Relaxed structures from a DFT study of an O vacancy near the interface of HfO2/SiO2 on Si(001)

They can include metastable forms and reference structures, such as a clean host or a free molecule. Learned potentials proposed many of the starting structures, and made any amorphous part.

A periodic cell (H4Hf33O129Si122, charge +1, net moment 1 μB), relaxed in HSE06:
288
Lattice="10.8885 0 0 0 10.8885 0 1.0762 -0.3654 37.9438" pbc="T T T"
O 2.868 2.727 0.138
O 8.335 8.11 0.197
Si 4.039 3.855 0.301
Si 9.462 9.277 0.301
Si 1.615 1.725 0.427
Si 2.017 7.07 0.378
Si 4.118 9.401 0.431
Si 7.209 6.98 0.502
Si 7.512 1.802 0.607
Si 9.18 3.571 0.631
Si 2.842 0.057 1.63
Si 0.252 8.154 1.553
Si 8.483 0.02 1.741
Si 5.674 2.788 1.673
Si 3.03 5.47 1.716
Si 5.642 8.199 1.748
Si 8.313 5.391 1.802
Si 0.115 2.761 1.851
Si 4.277 1.384 2.991
Si 9.792 6.798 2.999
Si 1.54 9.537 3.005
Si 1.566 4.162 3.067
Si 4.35 6.804 3.126
Si 7.036 9.571 3.061
Si 9.797 1.298 3.199
Si 6.933 4.112 3.165
Si 5.634 0.03 4.389
Si 2.932 2.746 4.377
Si 8.358 2.711 4.435
Si 0.22 5.491 4.437
Si 2.922 8.191 4.382
Si 8.412 8.167 4.372
Si 5.65 5.472 4.536
Si 0.267 10.839 4.496
Si 1.614 1.377 5.786
Si 6.99 1.367 5.776
Si 4.256 4.085 5.799
Si 9.74 4.094 5.77
Si 1.576 6.848 5.774
Si 7.064 6.839 5.803
Si 4.29 9.544 5.761
Si 9.743 9.501 5.792
Si 8.37 0.001 7.104
Si 0.219 2.731 7.124
Si 5.642 2.731 7.128
Si 2.917 5.478 7.125
Si 5.668 8.194 7.131
Si 2.957 0.02 7.153
Si 8.399 5.45 7.156
Si 0.214 8.161 7.154
Si 4.323 1.378 8.513
Si 9.722 1.365 8.467
Si 1.569 4.119 8.476
Si 7.002 4.084 8.485
Si 4.3 6.813 8.484
Si 9.753 6.81 8.524
Si 1.577 9.53 8.489
Si 7.037 9.549 8.49
Si 11.061 -0.021 9.813
Si 8.348 2.71 9.837
Si 2.963 2.789 9.815
Si 5.654 5.448 9.848
Si 2.958 8.184 9.847
Si 5.704 0.022 9.853
Si 11.108 5.446 9.867
Si 8.374 8.178 9.861
Si 1.569 1.384 11.045
Si 9.686 4.095 11.169
Si 1.591 6.822 11.203
Si 6.997 6.818 11.205
Si 4.37 9.532 11.185
Si 9.71 9.537 11.249
Si 7.031 1.357 11.271
Si 4.322 4.105 11.254
Si 2.985 0.099 12.366
Si 11.056 2.658 12.392
Si 5.681 2.729 12.637
Si 2.972 5.514 12.584
Si 8.353 5.473 12.557
Si 5.692 8.172 12.624
Si 11.111 8.174 12.558
Si 8.331 -0.043 12.677
Si 1.517 4.044 13.667
Si 1.689 9.611 13.691
Si 4.282 1.318 13.912
Si 9.789 1.329 13.89
Si 9.735 6.827 13.93
Si 7.031 4.119 13.994
Si 4.271 6.894 14.039
Si 7.009 9.48 14.143
Si 2.608 2.526 15.021
Si 10.933 5.176 15.046
Si 0.571 0.188 15.095
Si 8.733 2.964 15.163
Si 3.292 8.762 15.16
Si 5.093 10.397 15.208
Si 5.881 5.741 15.302
Si 8.24 7.853 15.47
O 1.568 1.391 15.58
O 9.842 4.08 15.657
O 7.062 6.769 15.755
H 0.824 5.788 16.146
O 3.009 3.403 16.337
O 8.174 2.192 16.495
O 11.178 10.213 16.468
H 5.355 -0.075 16.616
O 2.485 8.625 16.617
O 5.214 5.316 16.728
O 8.877 8.094 16.985
Si 1.27 9.337 17.43
Si 2.571 3.423 17.885
Si 7.89 2.663 18.009
O 6.447 3.398 18
O 10.012 5.932 18.039
O 1.063 4.027 18.082
Si 5.339 4.565 18.135
Si 9.792 7.525 18.202
O 11.237 8.238 18.169
O 2.63 1.911 18.425
O 9.216 3.488 18.48
O 3.821 4.19 18.607
Si 10.488 4.503 18.641
O 1.924 10.267 18.577
O 7.649 1.413 18.981
O 5.971 5.476 19.324
Si 2.034 0.771 19.362
O 9.111 7.807 19.685
O 11.441 1.303 19.821
O 6.765 10.043 20.017
O 10.689 4.69 20.233
Si 7.615 0.514 20.304
O 9.196 0.232 20.649
O 2.942 0.579 20.68
Si 6.358 5.11 20.849
Si 10.509 1.032 21.085
O 7.797 4.464 21.192
Si 9.217 7.985 21.29
Hf 6.007 8.738 21.272
O 5.217 4.104 21.462
O 6.357 6.582 21.544
O 7.061 1.217 21.646
O 4.142 8.188 21.692
Hf 9.709 4.46 21.844
O 3.194 5.737 21.762
O 10.292 8.983 21.839
O 10.128 2.386 21.983
O 2.715 3.163 22.105
O 9.333 6.541 22.085
O 7.835 8.468 22.075
Si 3.817 4.32 22.197
O 1.6 7.791 22.156
O 11.397 0.333 22.276
Si 3.052 7.225 22.351
Hf 2.907 1.06 22.565
O 5.518 10.124 22.616
O 11.227 4.868 23.207
Hf 0.778 9.263 23.185
Hf 7.563 6.601 23.332
O 2.729 10.05 23.445
Hf 6.542 0.81 23.511
O 4.658 1.709 23.485
O 6.426 4.961 23.839
O 1.596 1.858 23.865
O 3.827 4.453 23.883
Hf 10.422 1.593 24.002
O 8.397 2.003 24.028
O 8.835 4.904 24.045
O 3.388 7.24 24.03
O 5.886 7.578 24.063
Hf 1.769 3.876 24.224
Hf 4.553 9.24 24.261
O 11.495 7.859 24.697
O 10.56 10.602 24.696
Hf 10.423 6.082 24.798
O 8.736 7.445 24.8
O 6.483 10.109 24.89
Hf 7.474 3.602 25.018
Hf 4.997 5.904 24.971
O 10.942 3.087 25.306
O 6.423 1.765 25.41
O 4.175 0.159 25.456
O 1.353 5.519 25.493
Hf 4.403 2.301 25.561
O 2.615 3.092 25.954
O 5.535 4.023 26.016
Hf 2.206 7.349 26.038
O 3.846 8.672 26.161
O 6.639 6.279 26.276
O 3.718 5.968 26.506
Hf 10.743 10.441 26.73
Hf 6.122 -0.075 26.775
O 9.872 6.115 26.793
Hf 8.265 7.561 26.756
O 1.604 0.744 26.934
O 7.964 3.77 26.924
O 1.472 9.158 26.891
O 9.903 1.373 26.955
Hf 0.964 2.652 27.218
Hf 3.247 10.374 27.245
O 9.839 8.701 27.333
O 4.575 1.433 27.428
O 6.867 8.951 27.476
Hf 6.455 4.986 27.844
O 1.944 6.993 28.087
O 7.062 1.133 28.23
O 10.317 3.719 28.209
Hf 8.765 2.313 28.303
O 2.197 3.812 28.376
Hf 3.307 5.537 28.52
O 7.944 6.293 28.503
O 4.85 3.951 28.625
Hf 9.768 5.545 28.799
O 5.169 6.518 28.774
O 4.889 10.159 28.804
Hf 11.534 8.557 28.901
O 10.602 10.431 28.856
Hf 5.538 2.179 29.149
O 2.407 9.727 29.137
Hf 5.849 8.347 29.21
O 0.966 1.858 29.401
O 7.321 3.538 29.362
O 10.736 6.939 29.76
O 3.839 1.478 29.991
O 9.21 1.823 30.211
Hf 2.374 2.967 30.243
O 7.402 8.363 30.334
O 2.832 5.137 30.396
Hf 3.581 10.35 30.514
Hf 10.869 0.48 30.596
O 9.573 4.563 30.773
O 4.651 8.672 30.893
O 11.493 9.27 30.877
O 5.874 2.545 31.249
Hf 7.925 3.224 31.394
O 1.96 0.787 31.586
O 1.094 3.638 31.71
Si 7.694 8.447 31.912
Si 10.619 4.451 31.998
O 3.545 3.411 32.059
O 7.109 4.933 32.068
O 2.448 7.261 32.204
O 9.128 7.822 32.207
Hf 11.096 7.894 32.246
O 9.882 0.16 32.32
O 7.47 9.98 32.353
Si 4.851 2.608 32.531
Hf 2.573 5.225 32.465
O 11.271 5.832 32.496
O 7.807 1.727 32.648
O 6.5 7.595 32.711
O 3.212 9.835 32.666
O 4.264 1.124 32.875
O 4.751 5.951 32.92
Hf 4.116 7.975 32.937
Si 8.414 0.274 32.968
Si 2.76 0.47 32.993
O 9.8 3.601 33.12
Si 6.409 5.946 33.08
O 5.445 3.316 33.866
O 11.146 8.787 33.964
O 1.937 0.79 34.303
O 2.423 5.27 34.411
O 7.214 5.87 34.49
O 8.263 0.09 34.58
Si 10.003 3.442 34.788
O 3.469 7.65 34.78
O 11.526 2.88 35.106
O 3.493 2.541 35.325
O 8.798 2.519 35.285
O 9.647 4.926 35.305
O 9.28 7.471 35.253
Si 5.117 2.8 35.402
Si 2.476 6.515 35.44
Si 10.747 8.184 35.413
O 6.206 1.58 35.535
Si 1.972 1.945 35.462
Si 8.494 6.074 35.492
Si 7.816 1.258 35.603
O 11.866 7.065 35.707
O 5.439 3.807 36.635
O 10.794 9.255 36.644
O 1.896 1.236 36.909
O 2.889 5.94 36.893
O 7.858 6.017 36.975
O 8.153 0.8 37.095
H 10.713 3.61 37.229
H 5.84 9.606 37.162
O 4.104 7.912 37.894

A periodic cell (H4Hf33O129Si122), relaxed in HSE06:
288
Lattice="10.8885 0 0 0 10.8885 0 1.0762 -0.3654 37.9438" pbc="T T T"
O 2.847 2.737 0.186
O 8.308 8.112 0.231
Si 4.022 3.863 0.315
Si 9.434 9.281 0.297
Si 1.987 7.073 0.381
Si 4.093 9.405 0.436
Si 1.583 1.748 0.46
Si 7.17 6.99 0.515
Si 7.493 1.802 0.585
Si 9.161 3.579 0.639
Si 2.817 0.063 1.634
Si 0.229 8.163 1.555
Si 8.464 0.03 1.738
Si 5.663 2.788 1.672
Si 3.01 5.48 1.723
Si 8.286 5.396 1.805
Si 5.617 8.214 1.766
Si 0.086 2.778 1.883
Si 4.263 1.386 2.99
Si 9.772 6.802 2.999
Si 1.52 9.539 3.008
Si 1.552 4.174 3.081
Si 4.33 6.81 3.135
Si 7.022 9.583 3.066
Si 9.773 1.299 3.208
Si 6.917 4.11 3.168
Si 5.62 0.037 4.394
Si 2.921 2.75 4.379
Si 8.342 2.714 4.443
Si 0.204 5.502 4.443
Si 2.904 8.197 4.387
Si 8.398 8.173 4.372
Si 5.635 5.474 4.536
Si 0.252 10.842 4.499
Si 1.603 1.378 5.786
Si 6.978 1.37 5.782
Si 4.247 4.087 5.801
Si 9.729 4.096 5.771
Si 7.053 6.84 5.801
Si 1.564 6.854 5.779
Si 4.279 9.546 5.763
Si 9.733 9.502 5.794
Si 8.363 0.003 7.104
Si 0.211 2.733 7.123
Si 5.634 2.735 7.131
Si 2.909 5.481 7.125
Si 5.659 8.194 7.13
Si 2.948 0.021 7.152
Si 8.39 5.453 7.155
Si 0.205 8.165 7.157
Si 4.318 1.377 8.509
Si 9.717 1.365 8.467
Si 1.565 4.119 8.472
Si 6.999 4.084 8.487
Si 4.297 6.811 8.484
Si 9.748 6.809 8.521
Si 1.573 9.53 8.491
Si 7.034 9.546 8.486
Si 5.704 0.022 9.845
Si 11.057 -0.02 9.813
Si 8.346 2.71 9.839
Si 2.962 2.79 9.808
Si 5.655 5.447 9.849
Si 2.957 8.183 9.847
Si 11.105 5.445 9.86
Si 8.372 8.176 9.856
Si 1.572 1.385 11.036
Si 4.325 4.097 11.25
Si 9.69 4.095 11.168
Si 1.59 6.816 11.197
Si 7.004 6.813 11.206
Si 4.378 9.53 11.177
Si 9.707 9.533 11.244
Si 7.028 1.353 11.268
Si 2.996 0.102 12.349
Si 11.065 2.66 12.384
Si 11.111 8.169 12.548
Si 5.683 2.722 12.638
Si 2.973 5.503 12.574
Si 8.363 5.469 12.562
Si 5.704 8.173 12.616
Si 8.328 -0.049 12.672
Si 1.53 4.032 13.67
Si 1.701 9.608 13.659
Si 4.282 1.308 13.913
Si 9.797 1.324 13.867
Si 9.749 6.826 13.935
Si 7.044 4.103 13.993
Si 4.283 6.884 14.011
Si 7.019 9.472 14.15
Si 2.61 2.509 15.034
Si 10.952 5.173 15.046
Si 0.572 0.171 15.064
Si 3.292 8.74 15.126
Si 8.756 2.949 15.16
Si 5.091 10.38 15.202
Si 5.889 5.733 15.28
Si 8.256 7.844 15.486
O 1.563 1.369 15.573
O 9.855 4.077 15.637
O 7.069 6.761 15.73
H 0.845 5.777 16.146
O 3.016 3.381 16.343
O 11.153 10.157 16.401
O 8.241 2.161 16.494
H 5.343 -0.094 16.611
O 2.46 8.564 16.556
O 5.209 5.313 16.694
O 8.875 8.059 17.006
Si 1.261 9.306 17.375
Si 2.616 3.398 17.91
O 6.5 3.407 17.912
Si 7.935 2.657 18.001
O 10.048 5.91 18.033
O 1.108 4.005 18.102
Si 5.386 4.559 18.099
Si 9.808 7.497 18.224
O 11.244 8.226 18.151
O 2.712 1.885 18.43
O 9.264 3.474 18.481
O 1.948 10.268 18.454
O 3.879 4.182 18.589
Si 10.534 4.492 18.668
O 7.643 1.428 18.977
Si 2.093 0.718 19.329
O 6.06 5.476 19.254
O 9.153 7.775 19.711
O 0.622 1.279 19.78
O 6.819 10.03 19.977
O 10.738 4.714 20.246
Si 7.659 0.505 20.29
O 9.254 0.234 20.569
O 2.988 0.379 20.614
Si 6.432 5.128 20.792
Si 10.556 1.039 21.037
O 7.88 4.529 21.177
Hf 6.049 8.726 21.234
Si 9.258 7.988 21.322
O 5.319 4.136 21.415
O 6.389 6.605 21.464
O 7.13 1.19 21.642
O 2.98 2.984 21.611
O 3.217 5.685 21.628
O 10.325 9.003 21.845
O 10.159 2.4 21.91
Hf 9.78 4.468 21.884
O 4.213 8.154 21.908
Si 3.839 4.241 22.032
O 9.389 6.556 22.134
O 1.651 7.778 22.117
O 7.854 8.469 22.062
O 11.435 0.348 22.236
Hf 2.985 1.107 22.444
Si 3.059 7.116 22.355
O 5.576 10.109 22.553
Hf 0.86 9.278 23.165
O 11.292 4.907 23.254
Hf 7.538 6.526 23.292
O 2.766 10.076 23.388
Hf 6.599 0.748 23.511
O 4.701 1.635 23.474
O 1.675 2.06 23.652
O 3.76 4.322 23.727
O 6.437 4.896 23.815
Hf 10.532 1.592 23.942
O 8.486 1.938 24.031
O 8.873 4.838 24.013
O 3.33 7.004 24.011
O 5.863 7.477 24.046
Hf 4.557 9.152 24.131
Hf 1.783 3.95 24.411
O 10.807 -0.223 24.691
O 11.519 7.841 24.66
Hf 10.376 6.15 24.783
O 8.648 7.326 24.78
O 6.486 10.018 24.844
Hf 7.485 3.535 25.001
Hf 4.968 5.801 24.951
O 11.003 2.977 25.345
O 4.257 0.06 25.431
O 6.463 1.714 25.362
Hf 4.442 2.203 25.582
O 1.193 5.468 25.668
O 5.524 3.948 25.949
O 3.661 8.606 25.947
O 2.668 3.044 26.003
Hf 2.15 7.257 26.101
O 6.557 6.252 26.296
O 3.66 5.859 26.473
Hf 8.155 7.58 26.747
O 9.174 9.259 26.692
Hf 6.201 -0.202 26.765
Hf 10.694 10.411 26.759
O 7.97 3.787 26.888
O 9.978 6.473 26.882
O 1.666 0.731 26.977
O 1.34 9.026 27.031
O 10.005 1.372 27.129
Hf 3.234 10.287 27.064
Hf 0.98 2.599 27.286
O 4.621 1.313 27.43
O 6.776 8.889 27.555
Hf 6.474 4.967 27.89
O 7.153 1.138 28.065
O 10.314 3.833 28.197
O 2.107 6.97 28.175
Hf 8.767 2.371 28.317
O 2.175 3.811 28.418
O 8.018 6.215 28.505
O 4.895 3.895 28.608
Hf 3.438 5.46 28.559
Hf 9.885 5.677 28.804
O 5.185 6.57 28.767
O 10.702 10.162 28.895
Hf 1.11 8.579 29.107
O 2.898 9.715 29.092
Hf 5.553 1.954 29.194
Hf 5.599 8.576 29.204
O 0.893 1.848 29.422
O 7.287 3.466 29.389
O 5.45 -0.14 29.79
O 10.857 7.084 29.85
O 3.693 1.634 29.98
O 9.204 1.801 30.213
Hf 2.289 3.016 30.285
O 7.227 8.38 30.257
O 2.831 5.154 30.425
Hf 10.843 0.448 30.578
Hf 3.706 10.547 30.714
O 9.533 4.625 30.783
O 4.488 8.655 30.994
O 0.914 9.37 30.993
O 5.827 2.578 31.287
Hf 7.874 3.248 31.385
O 1.866 0.885 31.673
O 1.028 3.733 31.766
Si 7.597 8.48 31.809
Si 10.543 4.529 32.036
O 3.47 3.451 32.124
O 7.064 4.941 32.101
O 9.079 7.927 32.061
O 2.365 7.278 32.241
Hf 11.039 7.949 32.204
O 9.831 0.065 32.273
O 7.384 9.995 32.327
Si 4.788 2.646 32.534
Hf 2.5 5.259 32.487
O 7.825 1.737 32.635
O 11.169 5.91 32.562
O 6.479 7.608 32.696
O 4.18 1.147 32.833
O 3.156 9.889 32.815
Si 8.365 0.255 32.926
Hf 4.036 8.006 32.945
O 4.699 5.984 32.959
Si 2.655 0.516 33.062
Si 6.356 5.982 33.079
O 9.744 3.655 33.158
O 5.397 3.307 33.889
O 11.076 8.772 33.97
O 1.858 0.837 34.383
O 2.352 5.269 34.442
O 7.144 5.894 34.51
O 8.226 0.094 34.554
Si 9.945 3.478 34.808
O 3.387 7.664 34.823
O 11.472 2.937 35.161
O 8.761 2.523 35.304
O 9.207 7.488 35.278
O 3.454 2.555 35.378
Si 5.083 2.801 35.416
O 9.567 4.941 35.366
Si 10.688 8.178 35.414
Si 1.916 2.004 35.513
Si 8.416 6.095 35.507
Si 2.408 6.524 35.454
Si 7.785 1.253 35.585
O 6.171 1.577 35.557
O 11.792 7.058 35.753
O 10.742 9.26 36.647
O 5.417 3.805 36.656
O 2.83 5.941 36.914
O 1.837 1.295 36.964
O 7.784 6.049 37.001
O 8.133 0.788 37.083
H 5.82 9.609 37.172
H 10.724 3.638 37.257
O 4.086 7.908 37.913

A periodic cell (H4Hf33O129Si122), relaxed in HSE06:
288
Lattice="10.8885 0 0 0 10.8885 0 1.0762 -0.3654 37.9438" pbc="T T T"
O 2.866 2.725 0.164
O 8.326 8.115 0.199
Si 9.466 9.271 0.247
Si 4.042 3.85 0.288
Si 1.607 1.729 0.433
Si 2.011 7.059 0.364
Si 4.111 9.395 0.426
Si 7.205 6.979 0.488
Si 7.513 1.8 0.578
Si 9.182 3.573 0.623
Si 0.247 8.153 1.531
Si 2.835 0.053 1.627
Si 8.49 0.016 1.708
Si 5.678 2.783 1.661
Si 3.031 5.466 1.707
Si 5.64 8.197 1.742
Si 8.308 5.39 1.794
Si 0.108 2.763 1.86
Si 4.278 1.381 2.982
Si 9.79 6.799 2.987
Si 1.531 9.53 2.996
Si 7.041 9.574 3.043
Si 1.568 4.163 3.065
Si 4.346 6.802 3.121
Si 9.787 1.29 3.19
Si 6.931 4.108 3.157
Si 5.636 0.027 4.38
Si 2.932 2.743 4.373
Si 8.354 2.706 4.431
Si 0.217 5.493 4.431
Si 2.916 8.188 4.378
Si 8.409 8.167 4.362
Si 5.646 5.468 4.531
Si 0.26 10.834 4.49
Si 1.61 1.373 5.781
Si 6.986 1.364 5.775
Si 4.254 4.082 5.798
Si 9.738 4.092 5.764
Si 1.571 6.846 5.774
Si 7.062 6.837 5.796
Si 4.289 9.542 5.754
Si 9.738 9.497 5.791
Si 2.955 0.017 7.149
Si 8.365 -0.003 7.105
Si 0.216 2.728 7.122
Si 5.64 2.729 7.13
Si 2.912 5.473 7.126
Si 5.664 8.191 7.128
Si 8.396 5.448 7.152
Si 0.209 8.158 7.156
Si 4.317 1.377 8.515
Si 9.719 1.361 8.466
Si 1.563 4.114 8.481
Si 7.002 4.082 8.488
Si 4.296 6.809 8.482
Si 9.747 6.805 8.527
Si 1.574 9.528 8.489
Si 7.029 9.547 8.494
Si 11.058 -0.022 9.817
Si 8.349 2.705 9.842
Si 2.956 2.784 9.824
Si 5.649 5.444 9.849
Si 2.954 8.18 9.848
Si 5.695 0.021 9.859
Si 11.101 5.441 9.874
Si 8.368 8.175 9.865
Si 1.564 1.378 11.059
Si 9.686 4.083 11.184
Si 1.588 6.819 11.207
Si 6.988 6.815 11.209
Si 4.357 9.532 11.192
Si 7.027 1.356 11.276
Si 4.317 4.104 11.26
Si 9.707 9.535 11.253
Si 2.969 0.086 12.389
Si 11.063 2.652 12.418
Si 5.675 2.726 12.643
Si 2.968 5.515 12.595
Si 8.34 5.462 12.558
Si 5.682 8.175 12.626
Si 11.11 8.171 12.564
Si 8.33 -0.044 12.682
Si 1.531 4.039 13.695
Si 1.671 9.604 13.73
Si 4.278 1.311 13.92
Si 9.786 1.32 13.909
Si 9.731 6.815 13.917
Si 7.013 4.121 14.007
Si 4.257 6.912 14.047
Si 7.006 9.474 14.143
Si 0.558 0.18 15.144
Si 2.62 2.515 15.056
Si 10.932 5.177 15.051
Si 8.723 2.965 15.163
Si 3.281 8.774 15.206
Si 5.097 10.396 15.219
Si 5.857 5.755 15.31
Si 8.243 7.841 15.456
O 1.563 1.387 15.583
O 9.835 4.081 15.644
O 7.061 6.763 15.748
H 0.822 5.796 16.144
O 3.034 3.326 16.4
O 8.166 2.192 16.489
O 11.201 10.246 16.544
H 5.372 -0.065 16.62
O 5.146 5.381 16.726
O 2.495 8.665 16.674
O 8.91 8.085 16.945
Si 1.285 9.367 17.52
Si 2.576 3.386 17.949
O 6.458 3.498 17.914
Si 7.862 2.697 17.994
O 10.039 5.919 18.004
O 1.06 3.992 18.08
Si 5.318 4.62 18.131
Si 9.791 7.508 18.192
O 11.227 8.25 18.204
O 9.212 3.48 18.471
O 2.647 1.905 18.567
O 3.82 4.203 18.622
Si 10.49 4.493 18.648
O 1.951 10.27 18.683
O 7.504 1.46 18.941
O 5.954 5.53 19.31
Si 2.049 0.764 19.521
O 9.024 7.756 19.628
O 11.44 1.268 19.914
O 6.679 10.063 19.989
O 10.692 4.707 20.224
Si 7.541 0.538 20.252
O 9.127 0.254 20.497
Si 6.375 5.163 20.832
O 2.92 0.592 20.864
Si 10.394 1.029 21.097
O 7.811 4.506 21.133
Si 9.198 7.977 21.228
Hf 6.003 8.788 21.313
O 5.259 4.145 21.457
O 6.374 6.638 21.524
O 7.05 1.233 21.615
O 10.359 8.931 21.627
O 3.25 5.758 21.709
O 10.047 2.408 21.948
Hf 9.712 4.454 21.851
O 4.158 8.227 21.865
O 9.304 6.558 22.063
O 7.855 8.539 22.054
O 2.81 3.161 22.195
Si 3.874 4.36 22.224
O 1.57 7.715 22.157
O 11.056 0.271 22.368
Si 3.029 7.201 22.384
O 5.415 10.257 22.582
Hf 3.112 1.031 22.777
Hf 0.697 9.226 23.144
O 11.267 4.839 23.171
Hf 7.585 6.619 23.338
O 2.602 9.958 23.322
Hf 6.56 0.872 23.499
O 4.858 1.939 23.532
O 1.571 1.805 23.763
O 3.841 4.58 23.881
O 6.466 4.995 23.851
Hf 10.42 1.514 24.014
O 8.396 1.989 24.009
O 8.857 4.872 23.992
O 3.368 7.232 24.057
O 5.894 7.604 24.058
Hf 1.822 3.829 24.181
Hf 4.473 9.21 24.166
O 11.464 7.805 24.658
O 10.571 10.545 24.741
Hf 10.45 6.017 24.782
O 8.751 7.41 24.81
O 6.325 10.141 24.86
Hf 7.492 3.605 25.036
Hf 5.038 5.922 25.004
O 3.785 0.321 25.082
O 10.976 3.087 25.273
O 6.538 1.697 25.51
O 1.401 5.492 25.466
Hf 4.501 2.236 25.693
O 2.671 3.026 25.894
O 5.576 4.018 25.998
Hf 2.177 7.351 26.008
O 3.753 8.795 26.061
O 6.68 6.268 26.34
O 3.755 6.041 26.516
Hf 7.036 -0.236 26.647
O 9.9 6.052 26.736
O 1.386 0.768 26.81
Hf 8.31 7.548 26.781
O 1.322 9.158 26.82
Hf 10.392 10.327 26.781
O 7.99 3.784 26.925
Hf 2.991 10.528 26.899
O 9.832 1.409 26.971
Hf 0.934 2.685 27.166
O 4.421 1.18 27.425
O 6.754 8.901 27.538
O 9.94 8.409 27.666
Hf 6.489 4.943 27.923
O 1.954 6.968 28.061
O 7.159 1.132 28.157
O 10.349 3.808 28.227
Hf 8.807 2.413 28.342
O 2.202 3.848 28.311
Hf 3.377 5.525 28.5
O 8.054 6.214 28.548
O 4.865 3.804 28.58
Hf 9.927 5.685 28.793
O 5.222 6.498 28.813
Hf 11.703 8.584 28.887
O 2.731 9.752 28.857
O 10.653 10.428 28.88
Hf 5.505 1.898 29.16
Hf 5.777 8.438 29.335
O 0.956 1.891 29.365
O 7.29 3.476 29.386
O 5.327 10.516 29.566
O 10.908 7.022 29.937
O 3.709 1.53 29.998
O 9.249 1.865 30.248
Hf 2.363 3.03 30.189
O 2.832 5.177 30.372
O 7.352 8.276 30.362
Hf 3.549 10.372 30.521
Hf 10.903 0.524 30.588
O 9.561 4.62 30.756
O 0.939 9.355 30.841
O 4.444 8.529 30.882
O 5.859 2.486 31.242
Hf 7.902 3.223 31.372
O 1.92 0.832 31.64
O 1.079 3.68 31.682
Si 7.705 8.43 31.927
O 3.542 3.446 32.031
Si 10.6 4.487 31.981
O 7.082 4.923 32.073
Hf 11.155 7.903 32.109
O 2.409 7.25 32.245
O 9.169 7.868 32.158
O 9.877 0.079 32.27
O 7.453 9.964 32.345
Si 4.829 2.617 32.505
Hf 2.54 5.223 32.453
O 11.252 5.85 32.528
O 7.84 1.718 32.636
O 6.516 7.59 32.742
O 3.231 9.857 32.712
Si 8.419 0.252 32.932
O 4.226 1.162 32.91
O 4.738 5.964 32.935
Hf 4.078 7.978 32.942
Si 2.738 0.483 33.015
O 9.805 3.615 33.112
Si 6.389 5.942 33.082
O 5.428 3.323 33.85
O 11.172 8.718 33.903
O 1.922 0.777 34.341
O 2.419 5.24 34.411
O 7.199 5.843 34.496
O 8.28 0.082 34.556
Si 10.003 3.448 34.767
O 3.437 7.638 34.801
O 11.522 2.888 35.115
O 9.262 7.465 35.233
O 3.49 2.535 35.35
O 8.807 2.516 35.275
O 9.639 4.919 35.317
Si 10.749 8.152 35.349
Si 5.115 2.794 35.376
Si 2.454 6.49 35.429
O 6.212 1.579 35.511
Si 1.964 1.95 35.47
Si 8.484 6.066 35.476
Si 7.823 1.254 35.567
O 11.84 7.025 35.72
O 5.44 3.789 36.628
O 10.788 9.23 36.593
O 1.878 1.254 36.929
O 2.875 5.921 36.893
O 7.852 6.019 36.97
O 8.149 0.801 37.071
H 10.738 3.625 37.235
H 5.835 9.606 37.162
O 4.102 7.902 37.895
